Relaxed structures from a DFT study of Nb on Si's site at the Frank partial of vacancy type in Si (Fd-3m)

They can include metastable forms and reference structures, such as a clean host or a free molecule. Learned potentials proposed many of the starting structures, and made any amorphous part.

The defect in the dipole's cell (NbSi615, charge -1), relaxed in r2SCAN:
616
Lattice="21.269 -20.057 -2.2998 19.0102 20.057 1.6686 0 0 15.3992" pbc="T T T"
Si 34.016 -6.03 -0.555
Si 29.565 -3.097 -0.559
Si 36.246 -2.783 -0.58
Si 36.243 -0.388 -0.585
Si 31.842 -7.04 -0.519
Si 34 -3.629 -0.549
Si 22.995 -13.387 -0.353
Si 23.027 -11.035 -0.363
Si 29.715 -10.605 -0.443
Si 25.255 -10.163 -0.393
Si 25.288 -7.804 -0.399
Si 20.736 -7.3 -0.363
Si 27.476 -6.798 -0.433
Si 20.728 -4.993 -0.368
Si 27.511 -4.418 -0.43
Si 16.346 -4.167 -0.354
Si 22.927 -4.221 -0.381
Si 18.616 -1.136 -0.397
Si 18.428 -17.279 -0.31
Si 20.704 -16.527 -0.328
Si 20.738 -14.176 -0.328
Si 16.179 -13.321 -0.285
Si 16.198 -10.959 -0.285
Si 18.479 -10.342 -0.324
Si 18.497 -8.023 -0.338
Si 14.021 -6.878 -0.292
Si 14.04 -4.545 -0.334
Si 22.789 -1.938 -0.333
Si 24.906 -1.123 -0.275
Si 11.761 -9.712 -0.185
Si 11.731 -7.324 -0.159
Si 24.738 1.143 -0.25
Si 7.359 -6.053 -0.078
Si 7.392 -3.636 -0.037
Si 9.663 -2.886 -0.045
Si 0.57 0.39 0.05
Si 2.818 -0.383 0.061
Si 7.316 0.436 0.137
Si 9.552 -0.35 0.243
Si 13.195 -1.367 1.263
Si 32.768 -0.392 1.338
Si 39.685 -0.38 1.329
Si 37.431 0.393 1.324
Si 30.693 -6.297 1.406
Si 30.656 -3.852 1.406
Si 32.841 -2.836 1.378
Si 15.475 -1.137 1.415
Si 30.433 0.418 1.416
Si 30.586 2.935 1.422
Si 32.865 3.661 1.404
Si 32.914 6.078 1.43
Si 26.369 -13.263 1.54
Si 26.395 -10.889 1.526
Si 28.578 -9.893 1.484
Si 28.607 -7.508 1.48
Si 24.125 -7.138 1.532
Si 24.128 -4.806 1.534
Si 26.322 -3.861 1.513
Si 19.633 -1.92 1.538
Si 15.441 1.128 1.512
Si 28.556 7.355 1.503
Si 28.523 9.743 1.527
Si 21.857 -17.29 1.593
Si 24.117 -16.494 1.579
Si 17.315 -14.125 1.631
Si 24.14 -14.132 1.568
Si 19.592 -13.425 1.601
Si 19.623 -11.085 1.596
Si 21.876 -10.317 1.566
Si 15.111 -10.092 1.647
Si 21.899 -7.983 1.557
Si 15.11 -7.748 1.628
Si 17.4 -7.24 1.59
Si 17.423 -4.942 1.572
Si 19.642 -4.226 1.562
Si 12.97 -3.652 1.59
Si 26.173 -1.546 1.648
Si 21.779 -1.149 1.585
Si 27.638 0.388 1.604
Si 21.677 1.151 1.618
Si 17.548 1.949 1.575
Si 23.952 4.187 1.621
Si 26.255 4.583 1.615
Si 19.564 5.005 1.644
Si 26.263 6.915 1.591
Si 21.79 8.038 1.636
Si 21.801 10.357 1.644
Si 24.082 10.982 1.61
Si 24.093 13.343 1.627
Si 12.837 -10.642 1.723
Si 23.81 1.917 1.685
Si 17.364 4.227 1.662
Si 12.779 4.417 1.734
Si 19.551 7.312 1.662
Si 14.994 7.807 1.711
Si 15.021 10.168 1.724
Si 17.249 11.043 1.69
Si 17.274 13.396 1.699
Si 19.531 14.185 1.672
Si 19.557 16.536 1.688
Si 21.832 17.29 1.673
Si 8.416 -6.995 1.83
Si 10.66 -6.366 1.792
Si 10.666 -3.948 1.837
Si 12.805 6.795 1.756
Si 10.558 10.606 1.785
Si 3.974 -3.553 1.921
Si 6.246 -2.804 1.907
Si 10.697 3.142 1.933
Si 6.231 3.656 1.941
Si 6.242 6.049 1.914
Si 8.421 7.048 1.88
Si 6.197 -0.39 2.038
Si 3.959 0.404 1.994
Si 3.995 2.797 1.954
Si 10.571 0.675 2.224
Si 12.616 -0.12 3.131
Si 36.281 -0.388 3.235
Si 34.03 0.401 3.218
Si 31.847 -7.046 3.318
Si 34.021 -6.033 3.286
Si 34.015 -3.633 3.278
Si 29.409 -3.222 3.345
Si 36.256 -2.782 3.257
Si 34.011 2.82 3.312
Si 36.285 3.566 3.289
Si 29.713 -10.6 3.408
Si 27.44 -6.886 3.417
Si 27.443 -4.548 3.429
Si 16.474 -1.899 3.361
Nb 29.01 -0.568 3.425
Si 14.232 1.583 3.433
Si 29.641 3.988 3.393
Si 29.622 6.401 3.415
Si 31.868 7.027 3.37
Si 18.431 -17.28 3.536
Si 20.704 -16.53 3.521
Si 20.735 -14.181 3.521
Si 22.99 -13.397 3.496
Si 23.017 -11.05 3.488
Si 18.486 -10.336 3.526
Si 25.241 -10.192 3.457
Si 18.504 -8.018 3.512
Si 25.26 -7.845 3.453
Si 20.743 -7.295 3.488
Si 20.741 -4.988 3.483
Si 14.041 -4.544 3.516
Si 16.347 -4.167 3.497
Si 22.943 -4.215 3.472
Si 22.81 -1.931 3.507
Si 18.619 -1.136 3.455
Si 18.552 1.163 3.504
Si 27.339 3.673 3.52
Si 25.18 7.779 3.525
Si 25.174 10.121 3.527
Si 27.448 10.674 3.469
Si 16.192 -13.312 3.565
Si 16.205 -10.952 3.565
Si 14.023 -6.877 3.558
Si 24.937 -1.134 3.553
Si 24.837 1.126 3.586
Si 27.087 1.377 3.636
Si 20.693 1.935 3.551
Si 13.979 3.867 3.632
Si 20.66 4.241 3.562
Si 16.168 4.82 3.6
Si 22.878 4.959 3.551
Si 16.161 7.147 3.626
Si 22.893 7.258 3.556
Si 18.388 7.995 3.595
Si 18.402 10.328 3.607
Si 20.657 11.098 3.577
Si 20.679 13.437 3.59
Si 16.124 14.141 3.627
Si 22.957 14.141 3.563
Si 16.137 16.506 3.633
Si 18.4 17.3 3.615
Si 11.763 -9.71 3.665
Si 11.732 -7.323 3.692
Si 11.666 7.493 3.693
Si 11.699 9.884 3.698
Si 13.876 10.893 3.655
Si 13.894 13.272 3.658
Si 7.359 -6.053 3.771
Si 7.392 -3.636 3.813
Si 9.662 -2.886 3.805
Si 9.562 6.32 3.804
Si 2.813 -0.382 3.905
Si 0.563 0.39 3.889
Si 7.367 2.873 3.869
Si 9.55 3.889 3.852
Si 7.314 0.437 3.987
Si 9.55 -0.35 4.093
Si 13.192 -1.368 5.113
Si 32.945 -0.404 5.147
Si 30.723 0.415 5.096
Si 30.702 -3.915 5.212
Si 32.872 -2.848 5.197
Si 39.692 -0.379 5.177
Si 37.442 0.392 5.165
Si 28.578 -9.893 5.345
Si 28.61 -7.509 5.338
Si 30.715 -6.335 5.257
Si 15.472 -1.137 5.264
Si 30.644 2.935 5.307
Si 32.901 3.676 5.259
Si 32.932 6.088 5.28
Si 21.858 -17.29 5.443
Si 24.117 -16.494 5.43
Si 24.14 -14.131 5.419
Si 26.369 -13.263 5.394
Si 19.624 -11.084 5.447
Si 26.396 -10.889 5.379
Si 21.877 -10.319 5.418
Si 21.898 -7.987 5.411
Si 17.404 -7.236 5.44
Si 24.124 -7.147 5.387
Si 17.428 -4.939 5.422
Si 24.127 -4.819 5.396
Si 19.648 -4.223 5.41
Si 26.319 -3.891 5.373
Si 12.97 -3.653 5.44
Si 19.646 -1.917 5.385
Si 26.229 -1.579 5.423
Si 21.795 -1.148 5.426
Si 15.44 1.128 5.363
Si 17.549 1.949 5.426
Si 26.27 4.565 5.443
Si 26.271 6.902 5.438
Si 28.559 7.361 5.356
Si 28.524 9.747 5.379
Si 17.321 -14.123 5.482
Si 19.597 -13.424 5.452
Si 15.116 -10.087 5.497
Si 15.114 -7.744 5.478
Si 21.732 1.153 5.469
Si 23.886 1.901 5.517
Si 17.365 4.227 5.512
Si 23.966 4.177 5.465
Si 19.566 5.004 5.494
Si 19.551 7.311 5.512
Si 21.791 8.037 5.486
Si 21.801 10.356 5.494
Si 17.247 11.045 5.537
Si 24.083 10.981 5.461
Si 24.094 13.342 5.478
Si 17.272 13.398 5.545
Si 19.529 14.187 5.52
Si 19.555 16.538 5.533
Si 21.83 17.291 5.52
Si 12.843 -10.636 5.573
Si 10.66 -6.366 5.641
Si 12.776 4.42 5.583
Si 12.802 6.799 5.604
Si 14.991 7.81 5.559
Si 15.018 10.17 5.571
Si 10.56 10.603 5.628
Si 8.415 -6.994 5.681
Si 10.665 -3.947 5.688
Si 28.018 0.058 5.71
Si 8.419 7.052 5.731
Si 3.972 -3.55 5.768
Si 6.245 -2.802 5.755
Si 3.955 0.405 5.841
Si 3.993 2.798 5.804
Si 10.695 3.142 5.783
Si 6.23 3.657 5.791
Si 6.24 6.051 5.764
Si 6.194 -0.39 5.886
Si 10.568 0.675 6.074
Si 29.863 -0.729 7.049
Si 12.613 -0.122 6.98
Si 34.028 -6.042 7.135
Si 34.024 -3.644 7.115
Si 36.266 -2.787 7.105
Si 36.327 -0.393 7.095
Si 34.1 0.402 7.07
Si 36.303 3.569 7.142
Si 31.857 -7.063 7.176
Si 29.646 -3.172 7.168
Si 16.474 -1.898 7.207
Si 34.038 2.82 7.164
Si 29.645 4.008 7.233
Si 31.879 7.035 7.219
Si 22.998 -13.387 7.348
Si 23.029 -11.035 7.339
Si 29.716 -10.607 7.263
Si 25.258 -10.164 7.309
Si 25.294 -7.805 7.306
Si 20.743 -7.294 7.339
Si 27.483 -6.798 7.273
Si 20.738 -4.985 7.334
Si 27.532 -4.42 7.284
Si 16.349 -4.166 7.345
Si 22.94 -4.213 7.322
Si 22.848 -1.926 7.333
Si 18.62 -1.136 7.297
Si 18.568 1.164 7.347
Si 14.226 1.584 7.28
Si 29.635 6.416 7.265
Si 27.448 10.676 7.319
Si 18.441 -17.277 7.392
Si 20.713 -16.525 7.374
Si 20.743 -14.175 7.373
Si 16.19 -13.318 7.415
Si 16.203 -10.956 7.415
Si 18.485 -10.337 7.377
Si 18.503 -8.018 7.362
Si 14.023 -6.876 7.408
Si 14.042 -4.543 7.366
Si 24.984 -1.12 7.357
Si 24.947 1.146 7.429
Si 20.714 1.932 7.388
Si 27.342 3.675 7.363
Si 20.665 4.239 7.409
Si 16.166 4.822 7.448
Si 22.885 4.953 7.392
Si 22.895 7.253 7.402
Si 25.183 7.77 7.37
Si 18.386 7.997 7.442
Si 25.175 10.116 7.375
Si 20.655 11.099 7.425
Si 20.678 13.439 7.438
Si 22.955 14.144 7.41
Si 11.764 -9.708 7.515
Si 11.733 -7.321 7.542
Si 27.25 1.355 7.524
Si 13.977 3.869 7.481
Si 16.159 7.149 7.474
Si 11.665 7.494 7.543
Si 11.698 9.885 7.546
Si 18.4 10.33 7.455
Si 13.876 10.892 7.503
Si 13.896 13.27 7.503
Si 16.125 14.141 7.475
Si 16.141 16.505 7.476
Si 18.402 17.3 7.463
Si 7.357 -6.051 7.621
Si 7.39 -3.634 7.663
Si 9.661 -2.885 7.654
Si 0.566 0.39 7.741
Si 7.366 2.873 7.719
Si 9.549 3.889 7.702
Si 9.561 6.32 7.654
Si 2.814 -0.382 7.756
Si 7.31 0.437 7.837
Si 9.547 -0.349 7.943
Si 13.195 -1.368 8.962
Si 33.029 -0.425 8.998
Si 39.705 -0.38 9.035
Si 30.817 0.346 8.951
Si 37.463 0.394 9.029
Si 30.728 -6.338 9.113
Si 30.755 -3.917 9.087
Si 32.921 -2.863 9.059
Si 15.476 -1.136 9.112
Si 30.633 2.904 9.117
Si 32.896 3.659 9.102
Si 32.927 6.079 9.129
Si 26.37 -13.261 9.244
Si 26.398 -10.885 9.23
Si 28.578 -9.886 9.192
Si 28.616 -7.498 9.187
Si 24.128 -7.137 9.234
Si 24.134 -4.809 9.239
Si 26.324 -3.86 9.216
Si 19.653 -1.918 9.221
Si 15.438 1.129 9.204
Si 28.561 7.366 9.202
Si 28.524 9.75 9.229
Si 21.858 -17.29 9.298
Si 24.118 -16.493 9.282
Si 17.321 -14.123 9.333
Si 24.141 -14.13 9.27
Si 19.598 -13.422 9.302
Si 19.626 -11.083 9.297
Si 21.879 -10.315 9.267
Si 15.112 -10.091 9.347
Si 21.902 -7.982 9.26
Si 15.112 -7.746 9.327
Si 17.402 -7.238 9.289
Si 17.425 -4.94 9.271
Si 19.645 -4.224 9.26
Si 12.97 -3.652 9.289
Si 26.119 -1.562 9.337
Si 21.807 -1.153 9.253
Si 21.756 1.148 9.303
Si 17.545 1.949 9.261
Si 23.965 4.173 9.311
Si 26.267 4.559 9.293
Si 19.565 5.006 9.337
Si 26.275 6.897 9.284
Si 21.789 8.038 9.33
Si 21.8 10.358 9.341
Si 24.08 10.985 9.305
Si 24.091 13.346 9.325
Si 12.839 -10.641 9.422
Si 23.916 1.894 9.35
Si 17.364 4.228 9.358
Si 12.776 4.421 9.433
Si 19.549 7.313 9.359
Si 14.991 7.81 9.409
Si 15.019 10.17 9.421
Si 17.247 11.045 9.387
Si 17.272 13.398 9.394
Si 19.529 14.187 9.369
Si 19.555 16.538 9.383
Si 21.83 17.291 9.371
Si 8.414 -6.992 9.53
Si 10.66 -6.364 9.491
Si 10.665 -3.946 9.536
Si 12.801 6.8 9.454
Si 10.565 10.592 9.485
Si 3.97 -3.551 9.62
Si 6.243 -2.802 9.607
Si 27.763 0.128 9.569
Si 10.695 3.143 9.633
Si 6.229 3.655 9.642
Si 6.24 6.049 9.616
Si 8.42 7.047 9.584
Si 6.191 -0.39 9.739
Si 3.951 0.404 9.696
Si 3.992 2.797 9.656
Si 10.57 0.675 9.923
Si 29.709 -0.672 10.747
Si 12.616 -0.12 10.828
Si 34.114 0.409 10.939
Si 31.862 -7.059 11.035
Si 34.035 -6.045 10.991
Si 34.046 -3.649 10.984
Si 29.592 -3.144 10.984
Si 36.279 -2.787 10.964
Si 36.336 -0.392 10.956
Si 34.034 2.824 11.015
Si 36.302 3.57 10.992
Si 29.716 -10.601 11.112
Si 27.48 -6.799 11.119
Si 27.512 -4.422 11.125
Si 16.484 -1.898 11.053
Si 18.634 -1.138 11.141
Si 14.231 1.585 11.127
Si 29.631 3.982 11.064
Si 29.628 6.401 11.104
Si 31.872 7.027 11.067
Si 18.431 -17.279 11.246
Si 20.706 -16.527 11.225
Si 20.739 -14.176 11.224
Si 22.996 -13.387 11.198
Si 23.028 -11.034 11.188
Si 18.481 -10.341 11.226
Si 25.257 -10.162 11.158
Si 18.5 -8.022 11.211
Si 25.291 -7.803 11.153
Si 20.739 -7.298 11.187
Si 20.735 -4.991 11.182
Si 14.041 -4.543 11.215
Si 16.347 -4.166 11.194
Si 22.936 -4.217 11.168
Si 22.776 -1.935 11.203
Si 24.884 -1.117 11.249
Si 18.558 1.162 11.179
Si 20.7 1.933 11.208
Si 27.324 3.68 11.226
Si 22.877 4.955 11.235
Si 22.892 7.256 11.246
Si 25.176 7.783 11.206
Si 25.172 10.126 11.217
Si 27.446 10.679 11.167
Si 16.183 -13.322 11.265
Si 16.2 -10.959 11.265
Si 14.022 -6.877 11.257
Si 24.853 1.149 11.325
Si 13.979 3.869 11.33
Si 20.66 4.239 11.253
Si 16.168 4.822 11.297
Si 16.16 7.15 11.324
Si 18.386 7.997 11.292
Si 18.4 10.33 11.305
Si 20.655 11.099 11.274
Si 20.677 13.439 11.288
Si 16.129 14.139 11.327
Si 22.955 14.143 11.261
Si 16.144 16.503 11.328
Si 18.405 17.3 11.314
Si 11.762 -9.709 11.363
Si 11.732 -7.321 11.39
Si 27.133 1.377 11.431
Si 11.668 7.491 11.396
Si 11.702 9.88 11.403
Si 13.879 10.89 11.355
Si 13.9 13.268 11.356
Si 7.358 -6.052 11.471
Si 7.391 -3.635 11.513
Si 9.662 -2.886 11.504
Si 9.562 6.318 11.507
Si 2.811 -0.382 11.614
Si 0.56 0.39 11.605
Si 7.367 2.872 11.569
Si 9.551 3.888 11.553
Si 7.313 0.437 11.687
Si 9.55 -0.35 11.792
Si 30.703 0.367 12.734
Si 13.2 -1.367 12.809
Si 32.944 -0.415 12.817
Si 30.718 -3.869 12.929
Si 32.898 -2.854 12.901
Si 39.686 -0.379 12.9
Si 37.432 0.392 12.905
Si 28.578 -9.882 13.04
Si 28.614 -7.492 13.034
Si 30.714 -6.308 12.953
Si 15.481 -1.137 12.958
Si 30.61 2.913 12.959
Si 32.882 3.656 12.951
Si 32.919 6.076 12.978
Si 28.555 7.363 13.045
Si 21.859 -17.289 13.146
Si 24.118 -16.492 13.131
Si 24.142 -14.129 13.119
Si 26.37 -13.259 13.092
Si 19.621 -11.087 13.146
Si 26.398 -10.883 13.078
Si 21.876 -10.318 13.116
Si 21.898 -7.985 13.108
Si 17.399 -7.24 13.138
Si 24.124 -7.14 13.082
Si 17.421 -4.942 13.12
Si 24.125 -4.812 13.087
Si 19.64 -4.226 13.108
Si 26.313 -3.862 13.065
Si 12.97 -3.652 13.139
Si 19.634 -1.92 13.087
Si 21.78 -1.151 13.132
Si 15.444 1.129 13.052
Si 17.553 1.948 13.108
Si 26.239 4.609 13.124
Si 26.259 6.933 13.125
Si 28.524 9.748 13.074
Si 17.311 -14.129 13.183
Si 19.59 -13.427 13.152
Si 15.11 -10.092 13.196
Si 15.109 -7.748 13.177
Si 26.082 -1.568 13.183
Si 21.671 1.149 13.152
Si 23.801 1.918 13.204
Si 17.366 4.226 13.207
Si 23.943 4.19 13.165
Si 19.566 5.004 13.188
Si 19.551 7.311 13.208
Si 21.79 8.036 13.18
Si 21.8 10.356 13.19
Si 17.248 11.045 13.239
Si 24.081 10.982 13.156
Si 24.092 13.343 13.175
Si 17.271 13.398 13.249
Si 19.529 14.187 13.222
Si 19.552 16.538 13.238
Si 21.828 17.291 13.224
Si 12.837 -10.641 13.271
Si 10.66 -6.365 13.341
Si 12.779 4.419 13.284
Si 12.804 6.798 13.307
Si 14.992 7.81 13.261
Si 15.019 10.171 13.274
Si 10.567 10.595 13.339
Si 8.415 -6.995 13.379
Si 10.666 -3.947 13.386
Si 27.709 0.131 13.405
Si 8.421 7.051 13.433
Si 3.973 -3.553 13.47
Si 6.245 -2.803 13.456
Si 3.958 0.404 13.545
Si 3.995 2.798 13.506
Si 10.698 3.14 13.483
Si 6.231 3.657 13.492
Si 6.242 6.051 13.466
Si 6.196 -0.391 13.588
Si 10.574 0.674 13.773
Si 29.657 -0.599 14.631
Si 12.622 -0.121 14.678
Si 33.971 0.395 14.819
Si 36.282 3.562 14.842
Si 16.471 -1.899 14.908
Si 34.005 2.815 14.869
Si 29.618 3.993 14.915
Si 29.622 6.406 14.95
Si 31.867 7.028 14.916
Si 18.54 1.164 15.043
Si 14.239 1.583 14.978
Si 27.299 3.767 15.049
Si 27.447 10.674 15.017
Si 26.977 1.499 15.111
Si 20.679 1.935 15.083
Si 20.657 4.242 15.109
Si 16.17 4.819 15.147
Si 22.874 4.962 15.098
Si 22.889 7.261 15.102
Si 25.176 7.781 15.07
Si 18.389 7.994 15.143
Si 25.172 10.123 15.073
Si 20.657 11.097 15.125
Si 20.679 13.436 15.138
Si 22.956 14.141 15.111
Si 13.981 3.866 15.18
Si 16.162 7.147 15.174
Si 11.668 7.492 15.248
Si 18.402 10.328 15.156
Si 13.878 10.892 15.21
Si 13.897 13.272 15.217
Si 16.126 14.141 15.183
Si 16.138 16.505 15.193
Si 18.4 17.3 15.172
Si 11.702 9.882 15.256
Si 7.369 2.872 15.418
Si 9.552 3.887 15.402
Si 9.564 6.317 15.354
